Relaxed structures from a DFT study of a Si vacancy near the interface of HfO2 on Si(001)

They can include metastable forms and reference structures, such as a clean host or a free molecule. Learned potentials proposed many of the starting structures, and made any amorphous part.

A periodic cell (H4Hf39O90Si103, charge -2), relaxed in HSE06:
236
Lattice="10.8885 0 0 0 10.8885 0 -0.3885 -0.5417 31.6355" pbc="T T T"
O 1.377 9.302 0.178
O 1.225 4.083 0.291
Si 7.675 8.338 0.412
Si 0.212 10.431 0.444
Si 5.383 10.661 0.455
Si 2.445 3.021 0.582
Si 0.024 5.13 0.691
Si 2.423 8.17 0.736
Si 7.474 3.143 0.782
Si 5.882 4.946 0.774
Si 1.284 1.244 1.74
Si 9.375 9.42 1.738
Si 6.568 1.285 1.862
Si 4.007 4.082 1.949
Si 3.968 9.45 1.917
Si 9.348 3.971 1.963
Si 1.172 6.694 2.012
Si 6.785 6.75 1.959
Si 8.052 10.821 3.135
Si 10.76 2.545 3.178
Si 5.246 2.619 3.289
Si 2.622 5.401 3.319
Si 5.34 8.084 3.257
Si 10.674 8.089 3.277
Si 2.58 10.804 3.257
Si 8.163 5.433 3.381
Si 9.395 1.236 4.576
Si 3.912 1.271 4.64
Si 1.201 3.967 4.559
Si 6.67 4.021 4.576
Si 3.951 6.794 4.648
Si 6.727 9.467 4.565
Si 1.234 9.369 4.658
Si 9.54 6.719 4.809
Si 5.321 -0.078 5.926
Si 8.027 2.648 5.909
Si 2.558 2.664 5.943
Si 5.285 5.369 5.934
Si 8.056 8.112 5.984
Si 10.74 10.772 5.96
Si 2.528 7.914 6.138
Si 0.117 5.356 6.157
Si 9.38 4.035 7.243
Si 3.905 9.472 7.242
Si 1.159 1.331 7.288
Si 6.607 1.351 7.285
Si 3.682 4.261 7.262
Si 6.618 6.781 7.285
Si 9.453 9.39 7.378
Si 1.869 6.045 7.963
Si 2.536 -0.042 8.595
Si 10.69 2.709 8.647
Si 5.151 2.8 8.582
Si 8.016 5.427 8.591
Si 5.221 8.134 8.635
Si 7.995 -0.049 8.655
Si 0.016 7.917 8.679
Si 1.148 4.275 9.788
Si 3.666 6.79 9.781
Si 3.826 1.384 9.948
Si 6.579 4.129 9.919
Si 9.313 1.375 9.986
Si 9.323 6.792 10.011
Si 1.161 9.515 9.975
Si 6.554 9.517 9.984
Si 2.447 2.817 11.225
Si 5.135 5.474 11.205
Si 5.171 0.016 11.322
Si 10.707 0.028 11.302
Si 7.947 2.791 11.291
Si 10.672 5.413 11.349
Si 7.884 8.12 11.318
Si 2.541 8.186 11.313
Si 9.306 9.517 12.541
Si 6.535 1.457 12.58
Si 3.869 4.075 12.62
Si 1.151 1.417 12.689
Si 9.308 4.09 12.744
Si 1.198 6.797 12.657
Si 6.506 6.755 12.694
Si 3.836 9.53 12.74
Si 7.943 0.071 13.764
Si 10.647 8.17 13.899
Si 2.599 5.439 14.031
Si 2.487 0.039 14.109
Si 5.203 2.739 14.051
Si 10.712 2.762 14.116
Si 7.91 5.411 14.114
Si 5.166 8.119 14.086
Si 6.638 9.616 15.109
Si 9.202 1.344 15.256
Si 9.411 6.79 15.34
Si 1.073 9.462 15.354
Si 3.915 1.341 15.506
Si 1.272 4.123 15.471
Si 6.53 4.059 15.531
Si 3.874 6.746 15.581
Si 8.085 8.377 16.382
Si 10.291 -0.261 16.517
Si 1.933 7.652 16.586
Si 5.509 0.016 16.699
Si 7.624 2.327 16.704
Si 0.284 5.895 16.66
Si 2.881 2.997 16.851
Si 5.104 5.233 17.062
O 9.147 9.514 17.178
O 6.587 1.145 17.272
O 6.972 7.697 17.316
O 3.997 4.048 17.553
H 8.306 2.88 17.903
O 4.979 9.937 17.948
O 10.576 0.431 17.997
H 2.133 8.079 17.992
O -0.064 5.451 18.185
O 2.333 2.347 18.259
O 5.712 5.78 18.495
Hf 5.966 8.019 19.002
Hf 9.215 10.24 19.28
Hf 0.985 1.411 19.422
O 7.708 8.99 19.413
O 1.67 10.321 19.535
O 3.899 7.921 19.574
Hf 3.678 10.026 19.689
O 10.568 2.856 19.772
O 8.069 0.898 19.882
O 4.312 1.093 19.946
Hf 10.114 4.876 19.934
O 8.576 6.164 19.867
O 5.953 3.031 20.054
Hf 3.917 3.198 20.186
O 10.095 8.772 20.312
Hf 6.818 4.978 20.434
O 2.473 4.598 20.485
O 8.497 3.791 20.622
O 5.482 9.766 20.621
O 6.505 7.137 20.715
O 10.479 0.399 20.757
Hf 6.231 0.932 20.774
O 2.071 2.007 21.041
O 4.806 5.086 21.045
Hf 3.339 6.648 21.135
Hf 8.361 7.864 21.166
Hf 9.209 2.03 21.353
O 0.327 5.293 21.536
Hf 0.849 9.606 21.467
O 1.513 7.669 21.578
O 2.939 10.098 21.622
O 7.614 9.896 21.903
O 7.326 1.947 22.189
O 4.013 2.921 22.227
Hf 1.656 3.832 22.274
O 4.422 7.698 22.328
O 9.138 6.387 22.437
O 6.896 4.97 22.487
O 5.238 0.508 22.645
O -0.233 2.835 22.552
Hf 3.187 0.891 22.73
Hf 5.696 9.144 22.76
O 3.036 5.466 22.936
O 10.199 8.764 22.868
Hf 0.161 6.786 23.002
O 1.087 -0.209 23.248
Hf 5.011 4.555 23.215
O 7.405 7.973 23.248
O 9.229 0.771 23.415
O 2.031 2.282 23.665
Hf 8.619 9.762 23.724
Hf 7.841 6.02 24.03
Hf 0.208 1.5 24.086
Hf 6.789 1.504 24.104
O 0.871 5.065 24.065
O 5.955 3.247 24.376
O 1.648 7.749 24.352
O 6.67 10.374 24.422
O 3.323 -0.23 24.488
O 5.748 5.999 24.53
O 4.984 8.6 24.773
O 9.947 6.662 24.852
Hf 2.621 6.012 24.961
O 3.676 4.267 25.098
O 8.559 4.428 25.241
Hf 1.677 9.599 25.272
O 0.266 2.873 25.549
O 5.149 1.35 25.633
O 8.85 9.617 25.716
O 0.744 0.422 25.785
O 7.989 1.523 25.782
Hf 10.532 4.818 25.787
O 7.671 7.057 25.848
Hf 4.795 10.284 25.912
Hf 5.7 7.268 26.122
Hf 4.403 3.019 26.415
O 3.682 6.836 26.502
O 1.434 5.681 26.564
Hf 9.437 7.782 26.582
O 0.354 8.742 26.715
O 3.067 9.518 26.787
Hf 7.835 3.281 26.894
O 5.976 4.165 26.922
O 6.234 9.192 27.066
Hf 8.037 -0.147 27.345
Hf 0.513 1.829 27.368
O 2.546 2.696 27.365
O 9.817 3.396 27.374
O 9.919 6.003 27.528
O 9.852 0.502 27.877
O 4.533 0.301 27.977
O 7.146 1.681 28.065
O 6.144 6.719 28.136
Hf 2.397 6.661 28.154
O 8.939 8.911 28.224
O 1.465 0.218 28.553
O 3.722 5.257 28.699
Hf -0.041 9.728 28.719
O 4.777 2.93 28.801
O 7.862 4.314 28.761
Hf 3.151 9.929 28.833
Hf 5.889 4.871 28.928
Hf 10.141 4.629 29.049
O 1.659 8.458 28.982
O 0.568 2.972 29.096
O 6.96 -0.476 29.205
Hf 2.541 3.596 29.199
O 1.251 5.356 29.195
O 4.358 8.386 29.213
Hf 6.355 8.456 29.23
Hf 5.676 1.145 29.32
O 7.508 7.338 30.503
O 4.46 -0.095 30.648
O 10.274 10.208 30.552
O 2.799 2.385 30.762
O 5.434 4.847 30.842
H 7.276 2.277 30.922
O 9.834 5.069 30.941
H 2.679 6.956 31.204
O 6.1 8.962 31.577

A periodic cell (H4Hf39O90Si103, charge -3, net moment 1 μB), relaxed in HSE06:
236
Lattice="10.8885 0 0 0 10.8885 0 -0.3885 -0.5417 31.6355" pbc="T T T"
O 1.314 9.34 0.168
O 1.197 4.148 0.264
Si 7.617 8.367 0.4
Si 0.158 10.481 0.429
Si 5.329 10.683 0.446
Si 2.401 3.07 0.569
Si 10.873 5.179 0.676
Si 2.366 8.215 0.733
Si 7.417 3.168 0.776
Si 5.815 4.965 0.755
Si 1.229 1.311 1.706
Si 9.308 9.472 1.707
Si 6.507 1.315 1.864
Si 9.298 4.015 1.94
Si 6.684 6.788 1.919
Si 3.907 9.494 1.916
Si 3.96 4.099 1.96
Si 1.123 6.736 2.01
Si 7.996 -0.033 3.136
Si 2.539 0.02 3.216
Si 10.716 2.596 3.173
Si 10.605 8.146 3.235
Si 5.201 2.644 3.318
Si 2.575 5.433 3.314
Si 8.043 5.459 3.321
Si 5.272 8.115 3.259
Si 9.34 1.292 4.57
Si 1.175 4 4.568
Si 6.605 4.062 4.611
Si 1.152 9.511 4.551
Si 6.656 9.505 4.564
Si 3.851 1.322 4.683
Si 3.906 6.802 4.66
Si 9.379 6.782 4.697
Si 7.999 2.69 5.938
Si 5.269 -0.057 5.958
Si 10.697 -0.044 5.954
Si 2.539 2.741 6.02
Si 5.202 5.373 6.012
Si 10.802 5.421 5.984
Si 2.471 8.114 5.965
Si 7.972 8.144 5.982
Si 1.149 1.351 7.315
Si 6.601 1.352 7.316
Si 9.401 4.034 7.29
Si 6.588 6.78 7.315
Si 3.9 9.446 7.295
Si 9.378 9.457 7.342
Si 1.44 6.543 7.419
Si 3.656 4.28 7.462
Si 2.544 -0.039 8.611
Si 5.171 2.773 8.631
Si 8.009 5.41 8.605
Si -0.077 8.017 8.622
Si 7.982 -0.041 8.688
Si -0.103 2.765 8.725
Si 5.159 8.031 8.718
Si 1.424 4.249 9.825
Si 3.69 6.511 9.828
Si 3.867 1.332 9.998
Si 9.382 1.358 9.977
Si 6.627 4.083 9.97
Si 9.39 6.718 10.004
Si 6.568 9.444 9.976
Si 1.23 9.451 9.978
Si 5.218 -0.057 11.343
Si -0.123 -0.025 11.301
Si 2.483 2.719 11.314
Si 8.018 2.742 11.314
Si -0.093 5.332 11.316
Si 5.238 5.439 11.3
Si 2.626 8.065 11.282
Si 7.945 8.059 11.312
Si 9.352 9.473 12.538
Si 6.578 1.411 12.588
Si 1.214 1.321 12.744
Si 3.934 4.011 12.659
Si 9.39 4.061 12.742
Si 6.611 6.693 12.749
Si 1.246 6.753 12.661
Si 3.864 9.45 12.74
Si 7.987 0.024 13.765
Si 10.698 8.127 13.905
Si 2.648 5.39 14.042
Si -0.117 2.708 14.123
Si 5.258 2.686 14.09
Si 5.225 8.063 14.091
Si 2.545 -0.045 14.153
Si 8.001 5.356 14.155
Si 6.683 9.572 15.117
Si 9.249 1.298 15.256
Si 9.48 6.749 15.365
Si 1.123 9.399 15.387
Si 3.962 1.288 15.541
Si 1.325 4.075 15.488
Si 6.596 4.008 15.563
Si 3.929 6.695 15.593
Si 8.137 8.334 16.387
Si 10.337 10.586 16.521
Si 1.992 7.594 16.61
Si 5.564 -0.027 16.717
Si 7.683 2.272 16.724
Si 0.344 5.851 16.677
Si 2.934 2.961 16.873
Si 5.156 5.187 17.077
O 9.184 9.483 17.197
O 6.648 1.089 17.306
O 7.026 7.658 17.332
O 4.051 4.005 17.606
H 8.38 2.811 17.921
O 10.601 0.413 18.004
H 2.177 8.025 18.018
O 5.031 9.891 17.975
O -0.026 5.424 18.206
O 2.376 2.34 18.301
O 5.755 5.755 18.514
Hf 5.989 8.002 18.985
Hf 9.226 10.233 19.275
Hf 0.995 1.398 19.421
O 7.713 8.991 19.421
O 1.691 10.311 19.543
O 3.922 7.909 19.583
Hf 3.7 10.012 19.695
O 10.582 2.845 19.781
O 8.085 0.892 19.894
O 4.325 1.082 19.945
Hf 10.127 4.868 19.939
O 8.593 6.162 19.872
O 5.959 3.022 20.061
Hf 3.919 3.189 20.149
O 10.105 8.769 20.313
Hf 6.826 4.976 20.425
O 2.48 4.589 20.481
O 8.503 3.783 20.617
O 5.487 9.768 20.648
O 6.518 7.135 20.718
O 10.493 0.391 20.761
Hf 6.243 0.934 20.776
O 2.078 1.993 21.047
O 4.813 5.085 21.038
Hf 3.351 6.643 21.132
Hf 8.37 7.86 21.164
Hf 9.221 2.026 21.352
O 0.341 5.29 21.54
Hf 0.861 9.604 21.467
O 1.521 7.666 21.576
O 2.951 10.094 21.63
O 7.622 9.901 21.908
O 7.338 1.949 22.192
O 4.01 2.928 22.214
Hf 1.674 3.826 22.268
O 4.431 7.689 22.332
O 9.146 6.382 22.438
O 6.9 4.968 22.486
O -0.221 2.836 22.55
O 5.247 0.523 22.651
Hf 3.198 0.9 22.72
Hf 5.702 9.144 22.758
O 3.04 5.463 22.933
O 10.204 8.761 22.868
Hf 0.169 6.785 22.999
Hf 5.013 4.554 23.203
O 7.41 7.972 23.247
O 1.087 -0.214 23.253
O 9.24 0.772 23.416
O 2.042 2.281 23.671
Hf 8.625 9.765 23.719
Hf 7.843 6.021 24.024
Hf 0.216 1.504 24.082
Hf 6.787 1.505 24.1
O 0.876 5.068 24.068
O 1.653 7.752 24.345
O 5.949 3.245 24.37
O 6.673 10.375 24.421
O 3.324 -0.224 24.483
O 5.749 6 24.524
O 4.983 8.606 24.77
O 9.95 6.668 24.851
Hf 2.624 6.016 24.958
O 3.676 4.272 25.098
O 8.56 4.434 25.239
Hf 1.673 9.606 25.26
O 0.261 2.882 25.543
O 5.15 1.351 25.635
O 8.843 9.624 25.714
O 0.748 0.433 25.786
O 7.986 1.528 25.782
Hf 10.536 4.83 25.785
O 7.673 7.062 25.844
Hf 4.785 10.288 25.908
Hf 5.7 7.272 26.11
Hf 4.401 3.021 26.412
O 3.683 6.852 26.491
O 1.436 5.698 26.564
Hf 9.437 7.793 26.576
O 0.35 8.754 26.7
O 3.054 9.529 26.781
Hf 7.836 3.287 26.89
O 5.977 4.169 26.913
O 6.225 9.194 27.065
Hf 8.029 -0.142 27.34
Hf 0.508 1.843 27.361
O 2.539 2.705 27.355
O 9.816 3.412 27.37
O 9.918 6.016 27.524
O 9.842 0.518 27.863
O 4.526 0.304 27.971
O 7.139 1.687 28.063
O 6.135 6.726 28.126
Hf 2.41 6.692 28.151
O 8.94 8.925 28.217
O 1.454 0.238 28.549
O 3.722 5.267 28.669
Hf -0.055 9.746 28.716
O 4.767 2.932 28.778
O 7.856 4.322 28.754
Hf 3.131 9.95 28.831
Hf 5.885 4.876 28.915
Hf 10.147 4.651 29.044
O 1.634 8.482 28.98
O 0.566 2.993 29.088
O 6.941 -0.473 29.199
Hf 2.537 3.619 29.185
O 1.256 5.381 29.188
O 4.305 8.363 29.177
Hf 6.306 8.465 29.22
Hf 5.67 1.154 29.316
O 7.456 7.354 30.493
O 10.239 10.259 30.53
O 4.412 -0.093 30.621
O 2.781 2.43 30.76
O 5.378 4.838 30.813
H 7.194 2.286 30.91
O 9.808 5.123 30.92
H 2.625 7.004 31.2
O 6.04 8.984 31.55

A periodic cell (H4Hf39O90Si103, charge -3, net moment 1 μB), relaxed in HSE06:
236
Lattice="10.8885 0 0 0 10.8885 0 -0.3885 -0.5417 31.6355" pbc="T T T"
O 1.363 9.399 0.19
O 1.24 4.193 0.269
Si 7.646 8.402 0.415
Si 0.189 10.522 0.445
Si 5.362 10.717 0.463
Si 2.435 3.107 0.586
Si 0.022 5.217 0.682
Si 7.475 3.203 0.802
Si 5.869 4.997 0.775
Si 2.411 8.274 0.764
Si 1.262 1.361 1.734
Si 9.341 9.505 1.717
Si 6.545 1.35 1.873
Si 6.733 6.821 1.95
Si 4.002 4.142 1.968
Si 9.354 4.061 1.972
Si 1.162 6.778 2.016
Si 3.944 9.551 1.959
Si 8.033 0.003 3.145
Si 10.775 2.656 3.223
Si 10.645 8.185 3.245
Si 2.579 0.091 3.256
Si 5.241 2.685 3.324
Si 2.615 5.477 3.327
Si 5.302 8.144 3.281
Si 8.114 5.507 3.357
Si 9.38 1.333 4.576
Si 1.244 4.067 4.635
Si 6.665 4.09 4.604
Si 6.689 9.537 4.564
Si 1.179 9.563 4.555
Si 3.892 1.408 4.731
Si 3.933 6.831 4.693
Si 9.46 6.825 4.745
Si 8.046 2.72 5.948
Si 5.306 -0.019 5.952
Si 10.726 0.005 5.968
Si 5.292 5.408 6.002
Si 2.505 8.194 5.968
Si 8.008 8.183 5.981
Si 2.607 2.836 6.119
Si 0.003 5.485 6.08
Si 6.666 1.341 7.309
Si 1.193 1.39 7.332
Si 9.432 4.08 7.307
Si 6.626 6.825 7.314
Si 3.943 9.49 7.292
Si 9.364 9.526 7.338
Si 1.431 6.785 7.54
Si 3.916 4.282 7.566
Si 2.553 -0.035 8.619
Si 8.008 5.422 8.615
Si 10.73 8.133 8.647
Si 7.959 -0.059 8.699
Si 5.288 2.699 8.652
Si -0.093 2.782 8.726
Si 5.046 7.925 8.685
Si 3.281 6.134 9.326
Si 1.377 4.232 9.95
Si 6.492 9.375 9.938
Si 3.884 1.322 9.996
Si 9.377 1.357 9.986
Si 6.654 4.07 9.992
Si 9.368 6.742 10.009
Si 1.213 9.481 9.996
Si 5.093 5.401 11.134
Si 2.587 7.925 11.106
Si 5.191 -0.108 11.331
Si 10.739 -0.026 11.312
Si 2.502 2.683 11.348
Si 8.013 2.718 11.329
Si 7.886 8.04 11.303
Si 10.739 5.357 11.363
Si 9.312 9.452 12.521
Si 6.552 1.373 12.575
Si 1.236 6.764 12.648
Si 3.804 9.342 12.638
Si 1.19 1.296 12.749
Si 3.945 3.999 12.65
Si 6.501 6.632 12.652
Si 9.359 4.035 12.758
Si 7.963 0 13.761
Si 10.667 8.115 13.889
Si 2.63 5.372 14.017
Si 5.182 8.022 14.043
Si 2.53 -0.112 14.1
Si -0.13 2.692 14.13
Si 5.238 2.651 14.082
Si 7.93 5.344 14.109
Si 6.644 9.533 15.086
Si 9.228 1.278 15.247
Si 9.435 6.726 15.326
Si 1.095 9.379 15.37
Si 3.934 1.239 15.511
Si 6.571 3.982 15.546
Si 1.313 4.059 15.475
Si 3.901 6.67 15.576
Si 8.11 8.314 16.366
Si 10.315 10.566 16.51
Si 0.305 5.83 16.649
Si 1.958 7.569 16.591
Si 5.538 -0.061 16.695
Si 7.659 2.248 16.71
Si 2.917 2.927 16.851
Si 5.134 5.162 17.062
O 9.157 9.465 17.181
O 6.625 1.057 17.28
O 7.01 7.638 17.325
O 4.036 3.97 17.588
H 8.348 2.781 17.915
O 10.585 0.388 17.997
H 2.141 7.993 18.002
O 5.016 9.866 17.969
O -0.063 5.404 18.181
O 2.355 2.311 18.279
O 5.732 5.731 18.502
Hf 5.971 7.983 18.971
Hf 9.208 10.215 19.266
Hf 0.981 1.38 19.41
O 7.694 8.975 19.416
O 1.678 10.295 19.542
O 3.906 7.896 19.579
Hf 3.688 9.999 19.69
O 10.571 2.831 19.775
O 8.072 0.877 19.887
O 4.313 1.07 19.941
Hf 10.115 4.854 19.926
O 8.58 6.149 19.873
O 5.946 3.008 20.06
Hf 3.907 3.176 20.144
O 10.087 8.756 20.311
Hf 6.812 4.962 20.418
O 2.469 4.579 20.474
O 8.492 3.771 20.608
O 5.471 9.757 20.649
O 6.501 7.118 20.706
O 10.479 0.377 20.756
Hf 6.232 0.92 20.774
O 2.067 1.984 21.037
O 4.801 5.073 21.036
Hf 3.341 6.633 21.128
Hf 8.35 7.845 21.156
Hf 9.211 2.014 21.343
O 0.326 5.28 21.532
Hf 0.848 9.595 21.464
O 1.51 7.656 21.574
O 2.938 10.085 21.628
O 7.606 9.894 21.907
O 7.329 1.939 22.188
O 3.999 2.917 22.21
Hf 1.661 3.816 22.259
O 4.421 7.679 22.331
O 9.135 6.377 22.44
O -0.233 2.824 22.546
O 6.891 4.961 22.481
O 5.237 0.515 22.65
Hf 3.187 0.891 22.715
Hf 5.688 9.138 22.756
O 3.03 5.453 22.93
O 10.197 8.755 22.869
Hf 0.159 6.776 22.994
Hf 5.005 4.545 23.199
O 7.396 7.964 23.241
O 1.079 -0.221 23.253
O 9.229 0.762 23.416
O 2.03 2.273 23.664
Hf 8.615 9.755 23.715
Hf 7.832 6.014 24.022
Hf 0.206 1.496 24.082
Hf 6.784 1.498 24.097
O 0.867 5.063 24.064
O 1.648 7.747 24.346
O 5.944 3.239 24.368
O 6.664 10.37 24.423
O 3.32 -0.231 24.483
O 5.74 5.992 24.525
O 4.976 8.597 24.773
O 9.946 6.665 24.851
Hf 2.618 6.01 24.952
O 3.669 4.264 25.096
O 8.554 4.429 25.237
Hf 1.671 9.602 25.26
O 0.256 2.876 25.542
O 5.147 1.348 25.636
O 8.841 9.621 25.712
O 0.747 0.429 25.787
O 7.983 1.526 25.781
Hf 10.529 4.825 25.783
O 7.667 7.059 25.842
Hf 4.787 10.284 25.907
Hf 5.696 7.266 26.114
Hf 4.4 3.02 26.411
O 3.678 6.84 26.494
O 1.43 5.69 26.559
Hf 9.435 7.792 26.575
O 0.35 8.748 26.705
O 3.057 9.523 26.786
Hf 7.832 3.287 26.89
O 5.973 4.172 26.914
O 6.226 9.195 27.065
Hf 8.029 -0.138 27.336
Hf 0.508 1.842 27.362
O 2.54 2.707 27.361
O 9.813 3.409 27.37
O 9.914 6.013 27.525
O 9.843 0.515 27.865
O 4.525 0.31 27.974
O 7.14 1.692 28.063
Hf 2.394 6.684 28.144
O 6.137 6.73 28.135
O 8.94 8.924 28.22
O 1.456 0.236 28.549
O 3.716 5.276 28.692
Hf -0.054 9.747 28.722
O 4.77 2.941 28.79
O 7.857 4.327 28.756
Hf 3.136 9.947 28.83
Hf 5.882 4.879 28.921
Hf 10.136 4.649 29.046
O 1.639 8.477 28.981
O 0.562 2.99 29.092
O 6.947 -0.465 29.197
Hf 2.531 3.621 29.192
O 1.246 5.379 29.185
O 4.33 8.39 29.201
Hf 6.327 8.472 29.224
Hf 5.667 1.157 29.316
O 7.482 7.382 30.51
O 10.262 10.275 30.541
O 4.435 -0.066 30.64
O 2.798 2.444 30.771
O 5.425 4.865 30.831
H 7.259 2.323 30.94
O 9.825 5.135 30.926
H 2.687 7.074 31.235
O 6.064 9.01 31.57

A periodic cell (H4Hf39O90Si103), relaxed in HSE06:
236
Lattice="10.8885 0 0 0 10.8885 0 -0.3885 -0.5417 31.6355" pbc="T T T"
O 6.554 9.649 0.114
O 1.408 9.399 0.198
O 1.2 4.135 0.36
Si 0.212 10.496 0.443
Si 7.665 8.432 0.463
Si 2.423 3.072 0.618
Si 5.485 10.828 0.584
Si 0.012 5.212 0.691
Si 5.881 4.986 0.774
Si 2.48 8.309 0.783
Si 7.514 3.218 0.854
Si 1.263 1.316 1.783
Si 9.389 9.493 1.754
Si 6.625 1.406 2.013
Si 4.013 4.124 1.968
Si 9.355 4.085 2.028
Si 1.207 6.783 1.988
Si 6.707 6.83 1.955
Si 3.983 9.623 1.996
Si 8.094 0 3.191
Si 10.778 2.638 3.232
Si 10.701 8.168 3.249
Si 2.63 5.47 3.314
Si 5.297 8.168 3.298
Si 2.581 0.07 3.351
Si 5.233 2.709 3.374
Si 8.068 5.519 3.371
Si 9.416 1.319 4.61
Si 1.252 4.055 4.612
Si 6.641 4.101 4.643
Si 6.698 9.557 4.573
Si 3.935 6.827 4.694
Si 9.433 6.851 4.7
Si 1.206 9.473 4.659
Si 3.886 1.456 4.798
Si 7.998 2.679 5.925
Si 5.288 -0.023 5.961
Si 10.775 0.001 5.988
Si 10.752 5.382 5.976
Si 5.325 5.489 6.028
Si 8.057 8.234 5.964
Si 2.511 8.025 6.117
Si 2.599 2.925 6.191
Si 1.217 1.403 7.336
Si 6.633 1.353 7.311
Si 9.342 4.034 7.269
Si 6.725 6.863 7.292
Si 3.925 9.483 7.304
Si 9.4 9.547 7.343
Si 3.982 4.421 7.648
Si 1.153 6.528 7.565
Si 2.578 -0.008 8.623
Si 8.038 5.442 8.619
Si 5.303 8.13 8.637
Si 7.996 -0.007 8.699
Si 10.699 2.728 8.652
Si 5.308 2.752 8.705
Si 10.705 8.111 8.706
Si 4.005 6.482 9.686
Si 1.138 4.307 9.752
Si 9.397 1.338 10.016
Si 3.881 1.378 9.99
Si 6.746 4.063 10.005
Si 1.26 9.467 9.963
Si 6.588 9.519 10.02
Si 9.314 6.791 10.053
Si 2.618 7.948 11.141
Si 2.502 2.849 11.205
Si -0.087 -0.027 11.308
Si 5.338 5.384 11.312
Si 5.2 -0.017 11.354
Si 8.066 2.713 11.36
Si 10.702 5.415 11.354
Si 7.915 8.126 11.361
Si 6.579 1.415 12.603
Si 3.933 4.045 12.64
Si 1.261 6.75 12.639
Si 3.869 9.384 12.644
Si 9.367 9.505 12.553
Si 1.215 1.403 12.67
Si 9.384 4.051 12.771
Si 6.613 6.736 12.767
Si 7.989 0.037 13.781
Si 10.709 8.137 13.881
Si 2.541 -0.048 14.037
Si 2.649 5.407 14.031
Si -0.108 2.722 14.128
Si 5.247 2.691 14.066
Si 5.203 8.073 14.088
Si 7.99 5.366 14.151
Si 6.672 9.575 15.105
Si 9.243 1.321 15.259
Si 9.478 6.763 15.341
Si 1.114 9.434 15.336
Si 3.948 1.266 15.471
Si 6.573 4.021 15.536
Si 1.323 4.091 15.466
Si 3.912 6.71 15.579
Si 8.114 8.331 16.379
Si 10.321 10.591 16.507
Si 1.979 7.631 16.575
Si 5.536 -0.032 16.692
Si 7.656 2.289 16.714
Si 0.338 5.867 16.661
Si 2.906 2.931 16.825
Si 5.127 5.185 17.05
O 6.613 1.104 17.248
O 9.175 9.475 17.15
O 6.999 7.644 17.3
O 4.03 3.982 17.494
H 8.335 2.834 17.915
O 4.991 9.894 17.927
O 10.592 0.395 17.979
H 2.18 8.074 17.973
O 2.338 2.285 18.216
O -0.032 5.423 18.171
O 5.712 5.742 18.478
Hf 5.969 7.984 18.99
Hf 9.223 10.209 19.263
Hf 0.993 1.379 19.414
O 7.708 8.966 19.389
O 3.897 7.878 19.55
O 1.665 10.28 19.518
O 10.573 2.824 19.746
Hf 3.671 9.986 19.68
O 8.579 6.137 19.843
O 8.074 0.865 19.85
O 4.321 1.049 19.926
Hf 10.113 4.845 19.915
O 5.959 2.998 20.029
Hf 3.933 3.156 20.201
O 10.093 8.736 20.291
Hf 6.818 4.942 20.423
O 2.47 4.55 20.467
O 8.5 3.761 20.6
O 5.475 9.712 20.598
O 10.479 0.366 20.739
O 6.505 7.105 20.695
Hf 6.24 0.87 20.755
O 2.079 1.968 21.027
O 4.801 5.044 21.031
Hf 3.325 6.602 21.113
Hf 8.362 7.831 21.147
Hf 9.203 1.999 21.328
Hf 0.841 9.565 21.45
O 0.317 5.261 21.515
O 1.501 7.631 21.563
O 2.931 10.066 21.609
O 7.587 9.885 21.888
O 7.319 1.913 22.151
O 4.025 2.873 22.226
Hf 1.638 3.795 22.256
O 4.409 7.653 22.3
O 9.118 6.353 22.416
O -0.244 2.797 22.529
O 6.887 4.953 22.466
O 5.235 0.466 22.625
Hf 3.186 0.862 22.715
Hf 5.675 9.1 22.738
O 10.167 8.729 22.841
O 3.022 5.417 22.918
Hf 0.139 6.749 22.984
O 1.058 -0.271 23.248
Hf 5.013 4.516 23.206
O 7.389 7.952 23.232
O 9.204 0.744 23.402
O 2.012 2.241 23.645
Hf 8.597 9.732 23.705
O 0.841 5.024 24.04
Hf 7.813 6.001 24.012
Hf 0.189 1.462 24.067
Hf 6.783 1.484 24.066
O 6.02 3.244 24.344
O 1.62 7.697 24.335
O 6.633 10.35 24.432
O 3.297 -0.263 24.464
O 5.71 5.976 24.509
O 4.955 8.562 24.742
O 9.91 6.634 24.832
Hf 2.598 5.951 24.929
O 3.661 4.206 25.088
O 8.52 4.407 25.209
Hf 1.637 9.563 25.215
O 0.219 2.834 25.528
O 5.108 1.355 25.583
O 8.825 9.589 25.697
O 0.723 0.39 25.774
O 7.963 1.496 25.764
Hf 10.481 4.776 25.756
Hf 4.807 10.271 25.844
O 7.625 7.021 25.85
Hf 5.649 7.237 26.105
Hf 4.331 2.968 26.443
O 1.387 5.598 26.523
O 3.629 6.783 26.492
Hf 9.401 7.754 26.559
O 0.326 8.709 26.696
O 3.063 9.441 26.717
Hf 7.764 3.275 26.849
O 5.899 4.156 26.908
O 6.197 9.175 27.04
Hf 8 -0.136 27.301
Hf 0.455 1.804 27.349
O 9.75 3.364 27.348
O 2.469 2.668 27.368
O 9.89 5.971 27.508
O 4.474 0.308 27.935
O 9.816 0.459 27.866
O 7.115 1.697 28.034
Hf 2.265 6.578 28.093
O 6.047 6.729 28.149
O 8.898 8.871 28.215
O 1.418 0.179 28.533
O 7.801 4.329 28.731
O 3.631 5.249 28.716
Hf -0.098 9.695 28.708
Hf 3.081 9.871 28.668
O 4.702 2.926 28.782
Hf 5.811 4.863 28.9
O 1.633 8.394 28.936
Hf 10.041 4.59 29.029
O 0.486 2.933 29.096
O 6.95 -0.456 29.154
Hf 2.457 3.572 29.2
O 1.161 5.308 29.19
Hf 6.378 8.482 29.192
Hf 5.626 1.136 29.282
O 4.43 8.601 29.381
O 7.47 7.418 30.563
O 10.256 10.225 30.553
O 4.665 0.183 30.845
O 2.732 2.413 30.792
O 5.415 4.823 30.835
O 9.794 5.073 30.94
H 7.349 2.291 31.03
H 2.8 7.113 31.282
